Relaxed structures: I-4 Cu2ZnSnS4(100) on Pm-3m CsPbCl3(100)

1 cell of Cu2ZnSnS4(100) on 2 of CsPbCl3(100), with [010] along [010]; the film is strained by +4.5% and +4.2% in the plane and −6.2% along its normal. The learned potential PET-MAD placed the film on the substrate, for up to three pairs of terminations. DFT then relaxed up to 6 Å on each side of the interface, with the rest of the substrate held and the rest of the film rigid, and the same atoms of each slab alone.

The interface (24 Cl, 8 Cs, 18 Cu, 8 Pb, 36 S, 9 Sn and 9 Zn atoms), relaxed in r2SCAN+rVV10:
112
Lattice="5.6251 0 0 0 11.2503 0 0 0 57.6" pbc="T T F"
Pb 2.801 2.806 6.683
Pb 2.801 8.431 6.683
Cl 5.622 2.8 7.076
Cl 2.805 5.62 7.076
Cl 5.622 8.426 7.076
Cl 2.805 11.245 7.076
Cl 2.81 2.803 9.358
Cs 5.623 5.618 9.405
Cl 2.81 8.428 9.358
Cs 5.623 11.243 9.405
Cl 2.813 0 12.229
Cl 0 2.813 12.229
Pb 2.813 2.813 12.229
Cl 2.813 5.625 12.229
Cl 0 8.438 12.229
Pb 2.813 8.438 12.229
Cs 0 0 15.041
Cl 2.813 2.813 15.041
Cs 0 5.625 15.041
Cl 2.813 8.438 15.041
Cl 2.813 0 17.854
Cl 0 2.813 17.854
Pb 2.813 2.813 17.854
Cl 2.813 5.625 17.854
Cl 0 8.438 17.854
Pb 2.813 8.438 17.854
Cs 0 0 20.666
Cl 2.813 2.813 20.666
Cs 0 5.625 20.666
Cl 2.813 8.438 20.666
Cl 2.811 0.033 23.184
Cl 0.003 2.76 23.164
Cl 0.03 8.472 23.243
Cl 2.825 5.597 23.314
Pb 2.817 2.813 23.411
Pb 2.853 8.453 23.497
Cs 5.6 11.049 25.776
Cs 0.164 6.237 26.047
Cl 2.929 8.553 26.189
S 2.795 0.341 27.705
S 0.05 3.08 27.664
Cl 2.987 5.643 27.953
Sn 1.519 1.791 29.042
Zn 4.386 4.198 29.165
Cu 3.922 10.661 29.379
Cu 1.906 6.924 29.556
S 2.932 8.788 30.219
S 0.136 5.834 30.287
S 0.077 0.277 30.408
S 2.918 3.114 30.577
Sn 4.353 7.338 31.638
Zn 1.512 10.121 31.609
Cu 4.345 1.652 31.665
Cu 1.502 4.593 31.666
S 0.083 3.141 32.837
S 2.981 0.222 32.883
S 2.885 5.894 32.981
S 0.168 8.772 32.998
Sn 1.527 1.696 34.199
Zn 4.34 4.486 34.197
Cu 1.528 7.313 34.197
Cu 4.334 10.152 34.197
S 0.185 5.87 35.409
S 2.9 8.768 35.366
S 0.054 0.238 35.511
S 2.967 3.145 35.556
Cu 4.341 1.688 36.727
Cu 1.522 4.526 36.728
Sn 4.34 7.321 36.73
Zn 1.528 10.111 36.727
S 2.998 0.244 37.94
S 0.087 3.143 37.897
S 2.866 5.863 38.042
S 0.154 8.77 38.087
Sn 1.527 1.696 39.261
Zn 4.34 4.486 39.258
Cu 1.528 7.313 39.258
Cu 4.334 10.152 39.259
S 2.9 8.768 40.427
S 0.185 5.87 40.47
S 0.054 0.238 40.573
S 2.967 3.145 40.617
Cu 4.341 1.688 41.788
Cu 1.522 4.526 41.789
Sn 4.34 7.321 41.791
Zn 1.528 10.111 41.789
S 2.998 0.244 43.001
S 0.087 3.143 42.958
S 2.866 5.863 43.103
S 0.154 8.77 43.148
Sn 1.527 1.696 44.322
Zn 4.34 4.486 44.319
Cu 1.528 7.313 44.319
Cu 4.334 10.152 44.32
S 0.205 5.861 45.52
S 2.879 8.781 45.483
S 0.048 0.243 45.629
S 2.968 3.151 45.681
Sn 4.357 7.337 46.814
Cu 4.348 1.697 46.891
Cu 1.549 4.558 46.885
Zn 1.538 10.149 46.882
S 0.172 3.099 48.035
S 2.934 0.309 48.078
S 2.999 5.825 48.212
S 0.034 8.866 48.264
Cu 1.51 7.334 48.521
Zn 4.026 3.843 49.186
Cu 4.641 10.769 49.231
Sn 1.477 1.628 49.657
S 0.186 0.174 50.922
S 2.798 3.189 50.866

The strained slab of I-4 Cu2ZnSnS4(100) alone (18 Cu, 36 S, 9 Sn and 9 Zn atoms), relaxed in r2SCAN+rVV10:
72
Lattice="5.6251 0 0 0 11.2503 0 0 0 38.4" pbc="T T F"
S 2.875 0.15 7.542
S 0.252 3.191 7.595
Sn 1.583 1.625 8.783
Zn 4.65 3.837 9.283
Cu 4.042 10.766 9.261
Cu 1.554 7.313 9.893
S 0.044 5.832 10.234
S 3.017 8.86 10.171
S 0.13 0.324 10.377
S 2.869 3.102 10.413
Cu 4.327 1.708 11.552
Cu 1.489 4.582 11.57
Sn 4.314 7.345 11.641
Zn 1.53 10.155 11.564
S 3.01 0.253 12.825
S 0.086 3.15 12.78
S 2.853 5.859 12.932
S 0.178 8.784 12.956
Sn 1.53 1.7 14.144
Zn 4.344 4.491 14.142
Cu 1.532 7.317 14.141
Cu 4.338 10.156 14.142
S 2.903 8.773 15.311
S 0.189 5.874 15.354
S 0.057 0.243 15.456
S 2.97 3.15 15.501
Cu 4.344 1.692 16.672
Cu 1.525 4.531 16.673
Sn 4.343 7.325 16.675
Zn 1.531 10.116 16.672
S 0.09 3.148 17.841
S 3.001 0.249 17.884
S 2.87 5.868 17.987
S 0.158 8.775 18.031
Sn 1.53 1.7 19.205
Zn 4.344 4.491 19.203
Cu 1.532 7.317 19.203
Cu 4.338 10.156 19.203
S 0.189 5.874 20.415
S 2.903 8.773 20.372
S 0.057 0.243 20.517
S 2.97 3.15 20.562
Cu 4.344 1.692 21.733
Cu 1.525 4.531 21.734
Sn 4.343 7.325 21.736
Zn 1.531 10.116 21.733
S 3.001 0.249 22.946
S 0.09 3.148 22.903
S 2.87 5.868 23.048
S 0.158 8.775 23.092
Sn 1.53 1.7 24.267
Zn 4.344 4.491 24.264
Cu 1.532 7.317 24.264
Cu 4.338 10.156 24.265
S 2.882 8.785 25.427
S 0.208 5.865 25.465
S 0.051 0.247 25.574
S 2.971 3.155 25.626
Cu 4.352 1.701 26.835
Cu 1.552 4.562 26.829
Sn 4.361 7.341 26.759
Zn 1.542 10.153 26.827
S 2.937 0.313 28.023
S 0.175 3.104 27.98
S 3.003 5.829 28.157
S 0.038 8.87 28.209
Cu 1.514 7.338 28.465
Zn 4.029 3.848 29.131
Cu 4.645 10.773 29.175
Sn 1.48 1.632 29.601
S 2.801 3.193 30.81
S 0.189 0.178 30.867

The interface (24 Cl, 8 Cs, 18 Cu, 8 Pb, 36 S, 9 Sn and 9 Zn atoms), relaxed in r2SCAN+rVV10:
112
Lattice="5.6251 0 0 0 11.2503 0 0 0 60.48" pbc="T T F"
Cl 2.775 2.801 7.721
Cl 2.775 8.427 7.721
Cs 5.617 5.624 8.266
Cs 5.617 11.249 8.266
Pb 2.801 2.815 10.492
Pb 2.801 8.44 10.492
Cl 2.793 0.001 10.625
Cl 5.617 2.798 10.63
Cl 2.793 5.627 10.625
Cl 5.617 8.424 10.63
Cs 0 0 13.417
Cl 2.813 2.813 13.417
Cs 0 5.625 13.417
Cl 2.813 8.438 13.417
Cl 2.813 0 16.23
Cl 0 2.813 16.23
Pb 2.813 2.813 16.23
Cl 2.813 5.625 16.23
Cl 0 8.438 16.23
Pb 2.813 8.438 16.23
Cs 0 0 19.042
Cl 2.813 2.813 19.042
Cs 0 5.625 19.042
Cl 2.813 8.438 19.042
Cl 2.813 0 21.855
Cl 0 2.813 21.855
Pb 2.813 2.813 21.855
Cl 2.813 5.625 21.855
Cl 0 8.438 21.855
Pb 2.813 8.438 21.855
Cs 0.012 0.011 24.419
Cs 0.001 5.537 24.513
Cl 2.773 2.395 24.662
Cl 2.86 8.951 24.676
Cl 2.816 5.623 26.559
Cl 5.553 2.622 26.851
Cl 0.084 8.546 26.871
Pb 2.77 8.349 27.375
Pb 2.926 2.88 27.451
Cl 2.863 11.218 28.732
S 4.393 4.26 29.591
S 1.373 6.895 29.635
Sn 2.899 5.541 30.867
Cu 2.834 11.233 30.948
Cu 5.306 3.184 31.293
Zn 0.383 7.955 31.321
S 4.197 1.396 32.052
S 1.494 9.833 32.094
S 1.424 4.143 32.305
S 4.208 7.05 32.373
Zn 2.842 2.73 33.486
Cu 0.013 5.571 33.471
Cu 2.762 8.489 33.488
Sn 5.622 11.227 33.48
S 4.307 4.128 34.717
S 1.385 7.036 34.671
S 1.455 1.397 34.845
S 4.172 9.763 34.808
Cu 0.013 2.79 36.032
Sn 2.831 5.585 36.034
Zn 0.019 8.376 36.032
Cu 2.832 11.202 36.032
S 4.203 1.407 37.201
S 1.489 9.759 37.244
S 1.357 4.127 37.347
S 4.271 7.034 37.391
Zn 2.831 2.75 38.562
Cu 0.019 5.577 38.562
Cu 2.825 8.415 38.563
Sn 0.018 11.21 38.565
S 1.39 7.032 39.732
S 4.301 4.134 39.775
S 1.458 1.409 39.922
S 4.17 9.752 39.877
Cu 0.013 2.79 41.094
Sn 2.831 5.585 41.096
Zn 0.019 8.376 41.093
Cu 2.832 11.202 41.093
S 4.203 1.407 42.262
S 1.489 9.759 42.305
S 1.357 4.127 42.408
S 4.271 7.034 42.452
Zn 2.831 2.75 43.624
Cu 0.019 5.577 43.623
Cu 2.825 8.415 43.624
Sn 0.018 11.21 43.626
S 4.301 4.134 44.836
S 1.39 7.032 44.793
S 4.17 9.752 44.938
S 1.458 1.409 44.983
Cu 0.013 2.79 46.155
Sn 2.831 5.585 46.157
Zn 0.019 8.376 46.154
Cu 2.832 11.202 46.154
S 4.182 1.419 47.318
S 1.508 9.75 47.355
S 1.351 4.132 47.464
S 4.271 7.04 47.517
Sn 0.035 11.226 48.649
Zn 2.842 2.788 48.717
Cu 0.027 5.586 48.726
Cu 2.852 8.447 48.72
S 4.237 4.198 49.913
S 1.475 6.989 49.87
S 4.303 9.714 50.048
S 1.338 1.504 50.099
Cu 2.814 11.223 50.355
Zn 5.329 7.732 51.021
Cu 0.32 3.408 51.066
Sn 2.78 5.517 51.492
S 4.102 7.078 52.701
S 1.489 4.063 52.758

The interface (24 Cl, 8 Cs, 18 Cu, 8 Pb, 36 S, 9 Sn and 9 Zn atoms), relaxed in r2SCAN+rVV10:
112
Lattice="5.6251 0 0 0 11.2503 0 0 0 60.48" pbc="T T F"
Cl 2.775 2.801 7.913
Cl 2.775 8.427 7.913
Cs 5.617 5.624 8.457
Cs 5.617 11.249 8.457
Pb 2.801 2.815 10.683
Pb 2.801 8.44 10.683
Cl 2.793 0.001 10.817
Cl 5.617 2.798 10.821
Cl 2.793 5.627 10.817
Cl 5.617 8.424 10.821
Cs 0 0 13.608
Cl 2.813 2.813 13.608
Cs 0 5.625 13.608
Cl 2.813 8.438 13.608
Cl 2.813 0 16.421
Cl 0 2.813 16.421
Pb 2.813 2.813 16.421
Cl 2.813 5.625 16.421
Cl 0 8.438 16.421
Pb 2.813 8.438 16.421
Cs 0 0 19.234
Cl 2.813 2.813 19.234
Cs 0 5.625 19.234
Cl 2.813 8.438 19.234
Cl 2.813 0 22.046
Cl 0 2.813 22.046
Pb 2.813 2.813 22.046
Cl 2.813 5.625 22.046
Cl 0 8.438 22.046
Pb 2.813 8.438 22.046
Cs 5.621 0.006 24.617
Cs 5.574 5.724 24.628
Cl 2.814 2.356 24.867
Cl 2.801 8.823 24.858
Cl 2.748 5.613 26.625
Cl 5.604 8.632 26.987
Cl 5.581 2.607 27.138
Pb 2.914 2.987 27.598
Pb 2.553 8.27 27.647
Cl 2.708 11.205 28.872
S 4.178 4.494 29.787
S 1.236 6.892 29.765
Sn 0.084 2.83 30.725
Zn 2.656 5.65 31.009
Cu 2.694 0.199 31.077
Cu 0.317 8.137 31.229
S 1.204 10.041 32.096
S 4.177 7.168 32.217
S 4 1.514 32.26
S 1.294 4.367 32.444
Zn 5.422 0.144 33.459
Cu 2.665 2.909 33.487
Cu 5.493 5.779 33.519
Sn 2.686 8.614 33.482
S 1.331 1.466 34.726
S 4.056 4.375 34.683
S 1.228 7.141 34.83
S 4.126 10.023 34.879
Cu 2.687 0.153 36.04
Sn 5.505 2.948 36.042
Zn 2.693 5.739 36.039
Cu 5.506 8.565 36.039
S 1.252 10.021 37.209
S 4.163 7.122 37.252
S 4.032 1.491 37.354
S 1.319 4.397 37.398
Zn 5.506 0.114 38.57
Cu 2.693 2.94 38.57
Cu 5.499 5.779 38.57
Sn 2.692 8.573 38.572
S 4.065 4.396 39.739
S 1.351 1.497 39.782
S 1.219 7.116 39.885
S 4.132 10.023 39.929
Cu 2.687 0.153 41.101
Sn 5.505 2.948 41.103
Zn 2.693 5.739 41.1
Cu 5.506 8.565 41.1
S 4.163 7.122 42.313
S 1.252 10.021 42.27
S 4.032 1.491 42.415
S 1.319 4.397 42.46
Zn 5.506 0.113 43.631
Cu 2.693 2.94 43.631
Cu 5.499 5.779 43.632
Sn 2.692 8.573 43.634
S 1.351 1.497 44.843
S 4.065 4.396 44.8
S 1.219 7.116 44.946
S 4.132 10.023 44.99
Cu 2.687 0.153 46.162
Sn 5.505 2.948 46.164
Zn 2.693 5.739 46.162
Cu 5.506 8.565 46.161
S 1.232 10.055 47.323
S 4.202 7.112 47.356
S 4.037 1.463 47.487
S 1.3 4.398 47.518
Sn 2.709 8.584 48.604
Cu 2.638 2.894 48.677
Zn 5.564 0.176 48.771
Cu 5.487 5.769 48.756
S 4.004 4.33 49.819
S 1.215 1.662 50.028
S 1.33 7.162 49.97
S 4.22 9.886 50.109
Cu 2.717 0.177 50.402
Cu 5.074 7.931 50.957
Zn 2.767 5.735 51.199
Sn 5.02 2.877 51.617
S 0.646 5.048 52.471
S 4.676 6.467 52.566

The strained slab of I-4 Cu2ZnSnS4(100) alone (18 Cu, 36 S, 9 Sn and 9 Zn atoms), relaxed in r2SCAN+rVV10:
72
Lattice="5.6251 0 0 0 11.2503 0 0 0 36" pbc="T T F"
S 4.665 5.064 6.586
S 0.642 6.498 6.559
Sn 0.303 2.896 7.478
Zn 2.585 5.735 7.88
Cu 0.211 7.973 8.132
Cu 2.59 0.188 8.654
S 4.105 1.656 9.045
S 1.091 9.903 8.973
S 3.997 7.156 9.134
S 1.343 4.348 9.262
Zn 5.367 0.187 10.334
Cu 2.684 2.875 10.388
Cu 5.454 5.745 10.352
Sn 2.603 8.599 10.479
S 1.278 1.476 11.604
S 4.018 4.393 11.579
S 1.126 7.118 11.73
S 4.083 10.052 11.763
Cu 2.626 0.161 12.939
Sn 5.444 2.956 12.941
Zn 2.632 5.746 12.938
Cu 5.445 8.573 12.938
S 1.192 10.028 14.108
S 4.103 7.129 14.151
S 3.971 1.498 14.253
S 1.259 4.405 14.297
Zn 5.445 0.121 15.469
Cu 2.633 2.948 15.469
Cu 5.439 5.786 15.469
Sn 2.632 8.581 15.472
S 4.004 4.403 16.638
S 1.29 1.504 16.681
S 1.158 7.123 16.784
S 4.072 10.03 16.828
Cu 2.626 0.161 18
Sn 5.444 2.956 18.002
Zn 2.632 5.746 18
Cu 5.445 8.573 17.999
S 4.103 7.129 19.212
S 1.192 10.028 19.169
S 3.971 1.498 19.314
S 1.259 4.405 19.359
Zn 5.445 0.121 20.53
Cu 2.633 2.948 20.53
Cu 5.439 5.786 20.531
Sn 2.632 8.581 20.533
S 1.29 1.504 21.742
S 4.004 4.403 21.699
S 1.158 7.123 21.845
S 4.072 10.03 21.889
Cu 2.626 0.161 23.061
Sn 5.444 2.956 23.063
Zn 2.632 5.746 23.061
Cu 5.445 8.573 23.06
S 1.172 10.062 24.222
S 4.141 7.12 24.255
S 3.976 1.47 24.386
S 1.24 4.405 24.418
Sn 2.649 8.591 25.503
Cu 2.578 2.901 25.576
Zn 5.504 0.183 25.67
Cu 5.427 5.776 25.655
S 3.944 4.337 26.719
S 1.155 1.67 26.927
S 1.27 7.17 26.869
S 4.16 9.894 27.008
Cu 2.657 0.185 27.301
Cu 5.014 7.939 27.856
Zn 2.706 5.742 28.098
Sn 4.96 2.884 28.516
S 0.586 5.056 29.37
S 4.616 6.474 29.464
